Relaxed structures from a DFT study of octafluorocyclobutane adsorbed on bare bixbyite Y2O3(111)

They can include metastable forms and reference structures, such as a clean host or a free molecule. Learned potentials proposed many of the starting structures, and made any amorphous part.

A slab (C4F8O72Y48), relaxed in r2SCAN+rVV10 with the first 40 atoms held:
132
Lattice="14.9658 0 0 -7.4829 12.9608 0 0 0 29" pbc="T T F"
O -0.028 6.558 5
O -1.793 9.699 5
O 1.81 9.658 5.001
O 3.585 6.307 5.317
O -3.818 6.697 5.316
O 0.222 12.912 5.317
O 9.199 3.11 5.449
O 7.665 6.412 5.45
O 10.955 0.029 5.457
O 5.573 3.434 5.451
O 2.027 3.454 5.459
O 9.457 9.473 5.458
Y 7.277 2.026 5.811
Y 9.565 5.29 5.811
Y 5.596 5.64 5.811
Y -0.003 8.639 5.75
Y -1.866 5.791 5.893
Y 3.393 8.45 5.894
Y -1.538 11.675 5.894
Y 11.103 2.109 6.04
Y 3.754 2.286 6.041
Y 1.62 5.535 6.039
Y 7.582 8.562 6.041
Y -3.504 8.785 6.039
Y 1.873 11.597 6.039
Y 0.318 2.337 6.259
Y -5.621 11.512 6.259
Y 5.294 12.068 6.259
O 1.976 0.774 6.368
O 13.301 1.325 6.368
O 7.161 10.857 6.368
O 5.379 0.816 6.641
O 11.563 4.25 6.64
O 5.496 7.889 6.642
O -0.355 4.382 6.806
O 3.86 10.463 6.805
O -3.515 11.072 6.805
O -1.696 7.598 7.076
O 1.743 7.694 7.076
O -0.058 10.624 7.076
O 7.554 2.282 7.978
O 5.678 5.274 7.979
O 9.205 5.4 7.978
O 10.995 1.897 8.213
O 3.625 2.486 8.214
O 7.817 8.574 8.214
O 0.29 2.111 8.439
O 2.006 5.128 8.359
O -4.049 8.655 8.357
O -5.803 11.65 8.439
O 2.033 12.133 8.36
O 5.504 12.155 8.44
Y 2.135 0.875 8.833
Y 5.577 1.342 8.808
Y 13.134 1.411 8.832
Y 11.012 4.162 8.809
Y 5.85 7.457 8.809
Y 7.172 10.669 8.837
Y -0.004 4.319 9.018
Y 7.48 4.32 9.017
Y -3.739 10.8 9.016
Y 3.738 10.797 9.018
Y 9.108 1.18 9.224
Y 3.947 4.478 9.225
Y 1.823 7.225 9.201
Y 9.384 7.298 9.224
Y -2.143 7.76 9.204
Y 0.303 10.928 9.203
O -0.295 6.525 9.599
O 1.973 9.441 9.598
O -1.686 9.946 9.597
O -2.013 3.506 9.676
O 5.446 9.463 9.682
O -3.439 12.949 9.676
O 7.138 0.065 9.82
O 11.33 6.152 9.819
O 3.963 6.741 9.822
O 5.753 3.238 10.057
O 9.28 3.363 10.056
O 7.405 6.356 10.057
O 13.217 0.941 10.96
O 1.688 1.036 10.96
O 7.537 10.972 10.965
O 0.347 4.254 11.231
O -3.977 10.539 11.218
O 3.619 11.133 11.232
O 9.46 0.747 11.395
O 3.396 4.388 11.395
O 9.578 7.822 11.392
O 1.656 7.314 11.674
O -1.984 7.855 11.66
O 0.313 10.746 11.66
Y -0.329 6.301 11.78
Y 2.179 9.532 11.776
Y -1.874 10.082 11.787
Y 7.373 0.075 11.99
Y -1.627 3.099 11.991
Y 11.203 6.354 12
Y 3.854 6.53 11.994
Y 5.606 9.999 12
Y -3.985 12.814 11.991
Y 11.566 0.186 12.139
Y 1.859 2.845 12.139
Y 9.025 9.922 12.142
Y 9.362 2.996 12.223
Y 5.394 3.35 12.223
Y 7.683 6.612 12.223
Y 7.482 12.957 12.287
O 7.292 2.225 12.59
O -2.039 5.174 12.568
O 9.38 5.202 12.59
O 5.758 5.53 12.591
O 4.003 8.61 12.583
O -1.984 12.123 12.597
O 3.811 1.941 12.721
O 11.373 2.327 12.722
O 7.263 8.689 12.734
O 0.023 2.078 13.039
O -5.691 11.899 13.043
O 5.666 11.94 13.039
F -3.541 9.469 13.96
F -0.926 9.579 14.311
F -3.697 6.96 14.704
F -1.011 7.009 14.879
C -3.172 9.286 15.255
C -1.612 9.301 15.442
C -3.206 7.766 15.664
C -1.634 7.765 15.789
F -3.846 10.102 16.039
F -1.191 10.081 16.426
F -3.834 7.536 16.809
F -1.191 7.479 17.008

A slab (C4F8O72Y48), relaxed in r2SCAN+rVV10 with the first 40 atoms held:
132
Lattice="14.9658 0 0 -7.4829 12.9608 0 0 0 29" pbc="T T F"
O -0.028 6.558 5
O -1.793 9.699 5
O 1.81 9.658 5.001
O 3.585 6.307 5.317
O -3.818 6.697 5.316
O 0.222 12.912 5.317
O 9.199 3.11 5.449
O 7.665 6.412 5.45
O 10.955 0.029 5.457
O 5.573 3.434 5.451
O 2.027 3.454 5.459
O 9.457 9.473 5.458
Y 7.277 2.026 5.811
Y 9.565 5.29 5.811
Y 5.596 5.64 5.811
Y -0.003 8.639 5.75
Y -1.866 5.791 5.893
Y 3.393 8.45 5.894
Y -1.538 11.675 5.894
Y 11.103 2.109 6.04
Y 3.754 2.286 6.041
Y 1.62 5.535 6.039
Y 7.582 8.562 6.041
Y -3.504 8.785 6.039
Y 1.873 11.597 6.039
Y 0.318 2.337 6.259
Y -5.621 11.512 6.259
Y 5.294 12.068 6.259
O 1.976 0.774 6.368
O 13.301 1.325 6.368
O 7.161 10.857 6.368
O 5.379 0.816 6.641
O 11.563 4.25 6.64
O 5.496 7.889 6.642
O -0.355 4.382 6.806
O 3.86 10.463 6.805
O -3.515 11.072 6.805
O -1.696 7.598 7.076
O 1.743 7.694 7.076
O -0.058 10.624 7.076
O 7.554 2.28 7.979
O 5.681 5.272 7.978
O 9.205 5.401 7.978
O 10.994 1.896 8.213
O 3.626 2.484 8.214
O 7.819 8.575 8.213
O 0.289 2.111 8.439
O 2.005 5.127 8.358
O -4.049 8.656 8.359
O -5.802 11.651 8.439
O 2.033 12.133 8.359
O 5.504 12.157 8.439
Y 2.135 0.877 8.837
Y 5.577 1.338 8.809
Y 13.134 1.413 8.833
Y 11.009 4.159 8.807
Y 5.85 7.457 8.808
Y 7.171 10.67 8.832
Y -0.006 4.323 9.017
Y 7.479 4.318 9.017
Y -3.743 10.8 9.018
Y 3.738 10.797 9.019
Y 9.109 1.179 9.225
Y 3.947 4.478 9.222
Y 1.826 7.226 9.203
Y 9.382 7.299 9.223
Y -2.141 7.76 9.203
Y 0.309 10.926 9.203
O -0.292 6.531 9.598
O 1.974 9.44 9.603
O -1.686 9.95 9.597
O -2.017 3.509 9.676
O 5.448 9.466 9.676
O -3.441 12.946 9.681
O 7.141 0.061 9.822
O 11.331 6.15 9.817
O 3.963 6.739 9.812
O 5.753 3.235 10.056
O 9.28 3.363 10.057
O 7.405 6.356 10.057
O 13.22 0.946 10.961
O 1.691 1.044 10.964
O 7.538 10.979 10.959
O 0.34 4.252 11.224
O -3.973 10.53 11.231
O 3.62 11.136 11.232
O 9.463 0.747 11.395
O 3.4 4.387 11.391
O 9.58 7.822 11.392
O 1.664 7.311 11.694
O -1.995 7.86 11.652
O 0.316 10.738 11.672
Y -0.328 6.298 11.786
Y 2.188 9.528 11.785
Y -1.868 10.082 11.775
Y 7.379 0.072 11.993
Y -1.628 3.104 11.993
Y 11.204 6.35 11.988
Y 3.87 6.528 11.991
Y 5.61 10.006 11.991
Y -3.984 12.818 11.999
Y 11.567 0.189 12.139
Y 1.857 2.857 12.141
Y 9.017 9.925 12.139
Y 9.362 2.997 12.223
Y 5.394 3.347 12.223
Y 7.685 6.613 12.223
Y 0 0.004 12.287
O 7.293 2.221 12.589
O -2.038 5.182 12.584
O 9.384 5.204 12.588
O 5.767 5.523 12.592
O 4.024 8.608 12.561
O -1.98 12.122 12.583
O 3.807 1.946 12.73
O 11.373 2.331 12.72
O 7.26 8.689 12.722
O 0.022 2.085 13.041
O -5.694 11.9 13.038
O 5.668 11.945 13.038
F 1.011 5.393 14.089
F -0.243 7.69 14.205
F 1.651 8.75 14.526
F 2.936 6.338 14.552
C 1.633 6.3 14.866
C 0.917 7.699 14.896
C 1.353 6.12 16.405
C 0.708 7.559 16.449
F 0.49 5.144 16.665
F -0.566 7.585 16.832
F 2.454 5.991 17.139
F 1.427 8.44 17.144

A slab (C4F8O72Y48), relaxed in r2SCAN+rVV10 with the first 40 atoms held:
132
Lattice="14.9658 0 0 -7.4829 12.9608 0 0 0 29" pbc="T T F"
O -0.028 6.558 5
O -1.793 9.699 5
O 1.81 9.658 5.001
O 3.585 6.307 5.317
O -3.818 6.697 5.316
O 0.222 12.912 5.317
O 9.199 3.11 5.449
O 7.665 6.412 5.45
O 10.955 0.029 5.457
O 5.573 3.434 5.451
O 2.027 3.454 5.459
O 9.457 9.473 5.458
Y 7.277 2.026 5.811
Y 9.565 5.29 5.811
Y 5.596 5.64 5.811
Y -0.003 8.639 5.75
Y -1.866 5.791 5.893
Y 3.393 8.45 5.894
Y -1.538 11.675 5.894
Y 11.103 2.109 6.04
Y 3.754 2.286 6.041
Y 1.62 5.535 6.039
Y 7.582 8.562 6.041
Y -3.504 8.785 6.039
Y 1.873 11.597 6.039
Y 0.318 2.337 6.259
Y -5.621 11.512 6.259
Y 5.294 12.068 6.259
O 1.976 0.774 6.368
O 13.301 1.325 6.368
O 7.161 10.857 6.368
O 5.379 0.816 6.641
O 11.563 4.25 6.64
O 5.496 7.889 6.642
O -0.355 4.382 6.806
O 3.86 10.463 6.805
O -3.515 11.072 6.805
O -1.696 7.598 7.076
O 1.743 7.694 7.076
O -0.058 10.624 7.076
O 7.554 2.283 7.978
O 5.678 5.274 7.979
O 9.205 5.4 7.977
O 10.996 1.897 8.213
O 3.624 2.486 8.214
O 7.818 8.574 8.214
O 0.29 2.111 8.439
O 2.004 5.129 8.359
O -4.049 8.656 8.357
O -5.803 11.65 8.439
O 2.034 12.134 8.359
O 5.504 12.155 8.439
Y 2.136 0.875 8.834
Y 5.577 1.341 8.808
Y 13.134 1.41 8.832
Y 11.012 4.161 8.807
Y 5.85 7.456 8.809
Y 7.172 10.668 8.837
Y -0.005 4.32 9.019
Y 7.48 4.319 9.017
Y -3.74 10.8 9.017
Y 3.739 10.797 9.018
Y 9.11 1.181 9.222
Y 3.947 4.478 9.225
Y 1.821 7.225 9.203
Y 9.383 7.299 9.222
Y -2.142 7.761 9.203
Y 0.305 10.929 9.203
O -0.298 6.527 9.603
O 1.973 9.44 9.597
O -1.685 9.943 9.598
O -2.013 3.505 9.675
O 5.446 9.462 9.681
O -3.439 12.947 9.676
O 7.14 0.067 9.817
O 11.334 6.153 9.812
O 3.962 6.741 9.822
O 5.752 3.238 10.057
O 9.282 3.365 10.056
O 7.405 6.356 10.056
O 13.219 0.938 10.959
O 1.689 1.034 10.961
O 7.538 10.969 10.964
O 0.348 4.252 11.232
O -3.975 10.536 11.223
O 3.619 11.131 11.231
O 9.463 0.748 11.391
O 3.395 4.387 11.395
O 9.579 7.817 11.391
O 1.655 7.313 11.672
O -1.986 7.859 11.693
O 0.318 10.753 11.653
Y -0.329 6.297 11.786
Y 2.179 9.532 11.776
Y -1.869 10.091 11.785
Y 7.377 0.077 11.988
Y -1.626 3.094 11.991
Y 11.198 6.34 11.991
Y 3.853 6.53 11.994
Y 5.606 9.997 11.999
Y -3.984 12.813 11.994
Y 11.566 0.184 12.138
Y 1.859 2.844 12.139
Y 9.025 9.919 12.141
Y 9.364 2.994 12.222
Y 5.394 3.35 12.223
Y 7.681 6.611 12.223
Y 7.483 12.954 12.287
O 7.294 2.227 12.588
O -2.043 5.167 12.561
O 9.379 5.2 12.592
O 5.757 5.529 12.59
O 4.002 8.61 12.583
O -1.979 12.129 12.583
O 3.811 1.941 12.72
O 11.375 2.324 12.722
O 7.261 8.686 12.73
O 0.024 2.074 13.038
O -5.691 11.894 13.042
O 5.667 11.937 13.038
F -3.334 9.377 14.071
F -0.716 9.333 14.216
F -0.741 7.16 14.522
F -3.472 7.243 14.56
C -1.288 8.317 14.898
C -2.858 8.396 14.861
C -2.878 8.746 16.396
C -1.313 8.56 16.452
F -3.268 9.994 16.635
F -0.636 9.633 16.85
F -0.937 7.483 17.141
F -3.563 7.882 17.138

A slab (C4F8O72Y48), relaxed in r2SCAN+rVV10 with the first 40 atoms held:
132
Lattice="14.9658 0 0 -7.4829 12.9608 0 0 0 29" pbc="T T F"
O -0.028 6.558 5
O -1.793 9.699 5
O 1.81 9.658 5.001
O 3.585 6.307 5.317
O -3.818 6.697 5.316
O 0.222 12.912 5.317
O 9.199 3.11 5.449
O 7.665 6.412 5.45
O 10.955 0.029 5.457
O 5.573 3.434 5.451
O 2.027 3.454 5.459
O 9.457 9.473 5.458
Y 7.277 2.026 5.811
Y 9.565 5.29 5.811
Y 5.596 5.64 5.811
Y -0.003 8.639 5.75
Y -1.866 5.791 5.893
Y 3.393 8.45 5.894
Y -1.538 11.675 5.894
Y 11.103 2.109 6.04
Y 3.754 2.286 6.041
Y 1.62 5.535 6.039
Y 7.582 8.562 6.041
Y -3.504 8.785 6.039
Y 1.873 11.597 6.039
Y 0.318 2.337 6.259
Y -5.621 11.512 6.259
Y 5.294 12.068 6.259
O 1.976 0.774 6.368
O 13.301 1.325 6.368
O 7.161 10.857 6.368
O 5.379 0.816 6.641
O 11.563 4.25 6.64
O 5.496 7.889 6.642
O -0.355 4.382 6.806
O 3.86 10.463 6.805
O -3.515 11.072 6.805
O -1.696 7.598 7.076
O 1.743 7.694 7.076
O -0.058 10.624 7.076
O 7.553 2.284 7.978
O 5.679 5.273 7.979
O 9.208 5.402 7.979
O 10.996 1.899 8.213
O 3.624 2.485 8.214
O 7.82 8.573 8.213
O 0.288 2.111 8.439
O 2.005 5.129 8.36
O -4.048 8.655 8.358
O -5.804 11.649 8.439
O 2.034 12.135 8.357
O 5.505 12.156 8.439
Y 2.134 0.876 8.833
Y 5.578 1.339 8.81
Y 13.133 1.411 8.837
Y 11.012 4.161 8.809
Y 5.853 7.455 8.808
Y 7.169 10.669 8.833
Y -0.004 4.32 9.018
Y 7.48 4.318 9.017
Y -3.744 10.799 9.018
Y 3.736 10.794 9.015
Y 9.108 1.18 9.223
Y 3.947 4.478 9.224
Y 1.826 7.23 9.204
Y 9.384 7.298 9.225
Y -2.141 7.764 9.201
Y 0.306 10.931 9.204
O -0.297 6.527 9.598
O 1.97 9.443 9.598
O -1.688 9.949 9.599
O -2.014 3.509 9.681
O 5.447 9.46 9.677
O -3.444 12.946 9.676
O 7.142 0.067 9.818
O 11.336 6.153 9.822
O 3.967 6.741 9.82
O 5.752 3.237 10.057
O 9.282 3.366 10.056
O 7.407 6.355 10.057
O 13.213 0.943 10.965
O 1.685 1.039 10.96
O 7.533 10.976 10.96
O 0.345 4.255 11.232
O -3.976 10.528 11.231
O 3.628 11.131 11.219
O 9.464 0.751 11.391
O 3.396 4.39 11.395
O 9.581 7.821 11.395
O 1.664 7.311 11.66
O -1.981 7.865 11.674
O 0.309 10.747 11.659
Y -0.321 6.303 11.777
Y 2.182 9.537 11.787
Y -1.865 10.091 11.78
Y 7.381 0.078 11.998
Y -1.63 3.101 12
Y 11.208 6.353 11.994
Y 3.857 6.533 11.99
Y 5.603 10 11.991
Y -3.99 12.816 11.991
Y 11.559 0.179 12.141
Y 1.857 2.847 12.139
Y 9.014 9.923 12.139
Y 9.365 2.997 12.222
Y 5.393 3.35 12.223
Y 7.684 6.609 12.223
Y 7.476 12.959 12.287
O 7.295 2.232 12.589
O -2.031 5.184 12.584
O 9.389 5.204 12.591
O 5.76 5.528 12.59
O 4.005 8.612 12.596
O -1.987 12.136 12.566
O 3.808 1.943 12.723
O 11.373 2.322 12.733
O 7.255 8.685 12.721
O 0.021 2.079 13.04
O -5.699 11.898 13.039
O 5.663 11.935 13.043
F 2.478 11.274 13.972
F 1.27 8.949 14.308
F 0.381 12.672 14.697
F -0.922 10.314 14.828
C 2.12 11.045 15.263
C 1.351 9.686 15.438
C 0.816 11.833 15.656
C 0.025 10.473 15.76
F 3.154 11.22 16.06
F 1.798 8.936 16.434
F 0.914 12.48 16.809
F -0.471 10.228 16.968
